Relaxed surfaces of BaB2O4 (R3c)

Miller indices refer to the conventional cell with roughly a = 12.5 Å, c = 12.7 Å. A slab's termination, or an adsorbate's site, needn't be the most stable one. Unless it was free, the lattice is the bulk crystal's, which may come from another functional.

A (0001) slab (36 B, 18 Ba and 72 O atoms), relaxed in r2SCAN with the first 42 atoms held:
126
Lattice="12.5701 0 0 6.285 10.886 0 0 0 27.3468" pbc="T T F"
O 12.098 5.966 12.134
O 13.925 7.494 12.134
O 11.688 8.312 12.134
B 13.483 6.157 12.165
B 11.161 7.017 12.165
B 13.066 8.598 12.165
O 14.356 5.172 12.25
O 9.871 6.754 12.25
O 13.484 9.847 12.25
Ba 4.506 0.034 12.527
Ba 10.287 3.885 12.527
Ba 4.062 6.966 12.527
O 8.385 1.846 13.002
O 3.691 2.701 13.002
O 6.779 6.339 13.002
O 6.024 2.277 13.096
B 7.367 2.681 13.07
B 4.923 3.165 13.07
O 7.586 4.078 13.096
O 5.245 4.53 13.096
B 6.565 5.04 13.07
O 11.216 0.237 14.25
O 0.882 1.055 14.25
B 12.074 1.341 14.282
O 6.757 9.594 14.25
B 17.942 9.786 14.282
B 7.694 10.645 14.282
O 11.657 2.589 14.367
O 17.07 8.8 14.367
O 8.984 10.383 14.367
Ba 14.349 3.663 14.644
Ba 8.568 7.514 14.644
Ba 14.793 10.595 14.644
O 10.47 5.475 15.119
O 15.164 6.33 15.119
O 12.077 9.967 15.119
O 12.831 5.906 15.213
B 11.488 6.309 15.187
B 13.932 6.794 15.187
O 11.27 7.707 15.213
O 13.61 8.159 15.213
B 12.29 8.669 15.187
O 1.361 0.216 7.678
O 11.703 1.071 7.678
O 5.791 9.6 7.678
B 13.096 1.338 7.798
B 7.181 9.762 7.798
B 17.434 10.672 7.798
O 13.51 2.55 8.08
O 8.023 8.797 8.08
O 16.177 10.425 8.08
Ba 11.041 3.557 8.571
Ba 16.539 7.784 8.571
Ba 10.13 10.432 8.571
O 12.481 5.881 8.875
B 13.759 6.451 8.915
B 11.277 6.631 8.915
O 13.807 7.868 8.875
O 11.423 8.023 8.875
B 12.674 8.69 8.915
O 14.873 5.764 8.989
O 10.125 6.01 8.989
O 12.712 9.998 8.989
O 6.703 2.319 9.917
B 5.329 2.567 9.95
B 7.682 3.332 9.95
O 4.942 3.922 9.917
O 7.21 4.645 9.917
B 5.844 4.987 9.95
O 4.41 1.621 10.022
O 8.962 3.009 10.022
O 5.483 6.256 10.022
Ba 8.489 0.234 10.327
Ba 2.243 3.418 10.327
Ba 8.123 7.234 10.327
B 12.305 1.403 10.941
O 12.084 2.706 10.858
O 16.755 9.112 10.858
O 8.871 9.954 10.858
B 17.773 9.955 10.941
B 7.632 10.415 10.941
O 11.271 0.459 10.963
O 1.047 0.896 10.963
O 6.537 9.531 10.963
O 5.796 2.344 16.313
O 7.642 3.847 16.313
O 5.417 4.695 16.313
O 8.036 1.518 16.444
B 7.181 2.521 16.352
O 3.582 3.168 16.444
B 4.878 3.406 16.352
B 6.796 4.959 16.352
O 7.238 6.2 16.444
Ba 4.073 0.225 16.945
Ba 10.339 3.415 16.945
Ba 4.443 7.246 16.945
B 12.84 1.406 17.318
O 13.055 2.706 17.252
O 8.386 9.114 17.252
B 7.368 9.949 17.318
O 16.27 9.953 17.252
B 17.502 10.417 17.318
O 1.299 0.456 17.355
O 11.525 0.897 17.355
O 6.03 9.533 17.355
O 10.516 5.458 18.516
O 15.156 6.378 18.516
O 12.039 9.936 18.516
Ba 8.111 0.139 18.732
Ba 2.35 3.792 18.732
O 12.858 5.905 18.734
B 11.518 6.299 18.663
B 13.926 6.825 18.663
Ba 8.394 6.955 18.732
O 11.255 7.684 18.734
O 13.598 8.183 18.734
B 12.266 8.648 18.663
O 4.147 1.917 19.178
O 8.836 2.633 19.178
O 5.872 6.336 19.178
B 5.184 2.697 19.389
B 7.643 3.141 19.389
B 6.029 5.048 19.389
O 6.519 2.269 19.466
O 4.991 4.106 19.466
O 7.346 4.511 19.466

A (10-14) slab (48 B, 24 Ba and 96 O atoms), relaxed in r2SCAN with the first 78 atoms held:
168
Lattice="12.5701 0 0 0 15.1195 0 0 0 27.9928" pbc="T T F"
O 10.47 2.751 11.912
O 2.1 10.311 11.912
Ba 8.568 4.842 12.026
Ba 4.002 12.402 12.026
O 0.261 3.139 12.123
O 4.5 6.154 12.121
O 12.309 10.699 12.123
O 8.071 13.714 12.121
B 11.488 3.533 12.211
O 2.594 3.572 12.151
O 6.757 6.949 12.232
B 1.082 11.093 12.211
O 9.977 11.132 12.151
O 5.813 14.509 12.232
B 1.362 3.999 12.346
B 5.372 7.124 12.315
B 11.208 11.558 12.346
B 7.198 14.684 12.315
O 3.586 0.113 12.564
B 4.876 0.39 12.556
O 11.27 4.868 12.627
O 8.984 7.673 12.564
B 7.694 7.949 12.556
O 1.301 12.428 12.627
O 7.64 0.857 12.66
O 4.931 8.417 12.66
O 1.04 5.301 12.754
O 11.53 12.861 12.754
Ba 10.347 0.24 12.889
O 5.403 1.642 12.888
B 12.29 5.798 12.871
Ba 2.223 7.8 12.889
O 7.168 9.202 12.888
B 0.28 13.358 12.871
B 6.781 1.908 12.999
B 5.789 9.467 12.999
O 12.077 7.064 13.17
O 0.493 14.624 13.17
O 7.199 3.082 13.43
O 5.371 10.642 13.43
Ba 4.506 4.036 13.996
Ba 8.064 11.596 13.996
O 8.385 5.642 14.96
O 4.185 13.202 14.96
Ba 2.283 0.173 15.075
Ba 10.287 7.733 15.075
O 10.785 1.485 15.169
O 6.024 6.03 15.171
O 3.691 6.463 15.199
O 1.786 9.045 15.169
O 6.546 13.589 15.171
O 8.879 14.023 15.199
O 0.472 2.28 15.28
B 7.367 6.424 15.259
O 12.098 9.84 15.28
B 5.203 13.984 15.259
B 11.657 2.455 15.363
B 4.923 6.889 15.395
B 0.913 10.015 15.363
B 7.647 14.449 15.395
O 2.699 3.004 15.613
B 1.409 3.28 15.604
O 9.871 10.564 15.613
B 11.161 10.84 15.604
O 4.984 0.199 15.676
O 11.216 3.748 15.708
O 7.586 7.759 15.676
O 1.355 11.307 15.708
O 7.325 0.633 15.802
O 5.245 8.192 15.802
B 6.005 1.129 15.92
Ba 8.508 3.131 15.937
O 0.882 4.533 15.937
B 6.565 8.689 15.92
Ba 4.062 10.69 15.937
O 11.688 12.092 15.937
B 12.074 4.798 16.047
B 0.496 12.358 16.047
Ba 4.57 13.282 8.064
O 6.091 0.184 8.808
O 12.121 4.016 9.026
O 0.492 11.669 8.979
O 8.463 14.973 8.996
O 3.763 0.291 9.064
B 7.396 0.604 9.14
O 1.846 3.269 9.111
O 3.952 7.59 9.093
O 6.335 7.85 9.135
O 10.801 10.871 9.131
B 4.926 0.913 9.179
B 0.937 4.208 9.187
B 5.052 8.321 9.163
B 11.67 11.833 9.187
Ba 10.182 2.049 9.332
Ba 2.196 9.512 9.335
O 4.889 9.759 9.297
B 7.501 8.612 9.357
O 2.718 12.295 9.378
B 1.428 12.633 9.362
B 11.143 4.964 9.458
O 1.325 5.537 9.519
O 8.696 8.146 9.452
O 7.242 10.037 9.51
B 5.985 10.595 9.53
O 11.282 13.162 9.518
O 7.479 1.922 9.634
O 5.099 2.199 9.648
O 9.9 4.587 9.615
O 5.829 11.916 9.737
O 0.967 13.886 9.729
O 11.635 6.239 9.771
B 6.379 2.759 9.939
Ba 4.006 4.931 9.927
B 0.424 6.533 9.882
B 12.161 14.189 9.857
Ba 8.694 12.375 9.981
O 11.785 0.255 10.294
O 0.807 7.721 10.339
O 6.477 3.954 10.444
Ba 1.874 1.224 10.838
Ba 10.694 8.648 10.866
O 6.787 9.972 16.12
O 5.81 2.399 16.216
O 0.914 13.546 16.448
O 11.63 5.967 16.466
Ba 10.703 14.333 17.23
Ba 1.987 6.921 17.288
O 10.458 8.541 17.941
O 2.068 0.96 17.972
O 2.517 9.407 18.045
O 4.136 12.37 18
Ba 3.986 2.958 18.067
Ba 8.461 10.541 18.089
O 12.292 1.302 18.281
B 1.055 1.735 18.314
O 0.216 8.882 18.345
B 11.466 9.325 18.308
O 9.968 1.677 18.416
O 3.879 5.535 18.43
B 1.335 9.784 18.433
O 6.464 12.741 18.41
O 8.406 4.273 18.473
B 5.118 13.096 18.471
O 8.768 13.249 18.532
B 11.203 2.141 18.577
O 1.274 3.056 18.731
O 6.115 4.847 18.739
B 7.457 5.193 18.729
B 5.114 5.892 18.721
O 11.217 10.659 18.676
B 7.524 13.605 18.717
Ba 10.561 6.146 18.822
Ba 2.033 13.591 18.846
O 0.989 11.073 18.891
B 12.242 11.59 18.929
O 11.5 3.428 19.028
B 0.254 3.988 19
O 7.828 6.486 19.034
O 5.549 7.172 18.972
O 12.058 12.881 19.105
O 4.823 14.361 19.073
O 0.426 5.271 19.156
B 6.878 7.573 19.165
O 7.15 14.879 19.217
B 5.804 0.185 19.327
O 7.295 8.777 19.4
O 5.587 1.459 19.631
Ba 8.028 2.191 19.894

A (01-12) slab (24 B, 12 Ba and 48 O atoms), relaxed in r2SCAN with the first 34 atoms held:
84
Lattice="8.4019 0 0 0 12.5701 0 0 0 26.7093" pbc="T T F"
B 5.243 0.496 11.524
B 1.042 5.789 11.524
O 0.779 7.168 11.641
O 4.98 11.688 11.641
O 4.274 1.355 12.053
O 0.073 4.931 12.053
B 8.078 7.694 12.32
B 3.877 11.161 12.32
O 7.894 8.984 12.527
O 3.693 9.871 12.527
Ba 8.217 2.223 12.658
Ba 4.016 4.062 12.658
B 3.135 0.913 12.754
B 7.336 5.372 12.754
O 7.155 6.757 12.823
O 2.954 12.098 12.823
O 2.327 1.786 13.324
O 6.528 4.5 13.324
O 3.713 6.779 13.385
O 7.914 12.077 13.385
B 2.626 6.565 14.098
B 6.827 12.29 14.098
Ba 5.556 8.568 14.211
Ba 1.355 10.287 14.211
O 6.4 1.04 14.378
O 2.199 5.245 14.378
O 1.809 7.586 14.606
O 6.01 11.27 14.606
B 5.208 1.362 15.043
B 1.007 4.923 15.043
O 4.772 2.594 15.218
O 0.572 3.691 15.218
B 0.588 7.367 15.287
B 4.789 11.488 15.287
O 4.75 0.609 8.155
O 0.549 5.676 8.155
B 3.567 0.316 8.63
B 7.768 5.969 8.63
O 2.594 1.358 8.821
Ba 6.514 2.194 8.815
Ba 2.313 4.091 8.815
O 6.795 4.928 8.821
O 7.344 7.238 9.033
O 3.143 11.618 9.033
B 1.378 1.165 9.48
B 5.579 5.12 9.48
B 6.117 7.524 9.612
B 1.916 11.331 9.612
O 0.623 2.224 9.791
O 4.824 4.061 9.791
O 5.202 6.426 9.766
O 1.001 12.429 9.766
O 5.739 8.71 10.041
O 1.538 10.145 10.041
Ba 3.165 8.174 10.684
Ba 7.366 10.682 10.684
O 6.381 0.93 11.009
O 2.18 5.355 11.009
O 4.445 0.255 15.504
O 0.244 6.03 15.504
O 8.254 8.411 15.625
O 4.053 10.444 15.625
Ba 2.243 1.99 16.255
Ba 6.444 4.295 16.255
O 5.696 7.084 16.638
O 1.495 11.771 16.638
B 4.526 6.821 17.217
B 0.325 12.034 17.217
O 8.24 0.761 17.285
O 4.039 5.524 17.285
B 6.944 1.117 17.785
O 6.528 2.344 17.777
O 2.327 3.941 17.777
B 2.743 5.168 17.785
O 3.745 7.828 17.8
O 7.946 11.027 17.8
Ba 7.577 8.319 18.108
Ba 3.376 10.536 18.108
O 6.169 0.012 18.23
O 1.968 6.273 18.23
B 2.431 7.571 18.271
B 6.632 11.284 18.271
O 1.703 8.609 18.67
O 5.904 10.246 18.67
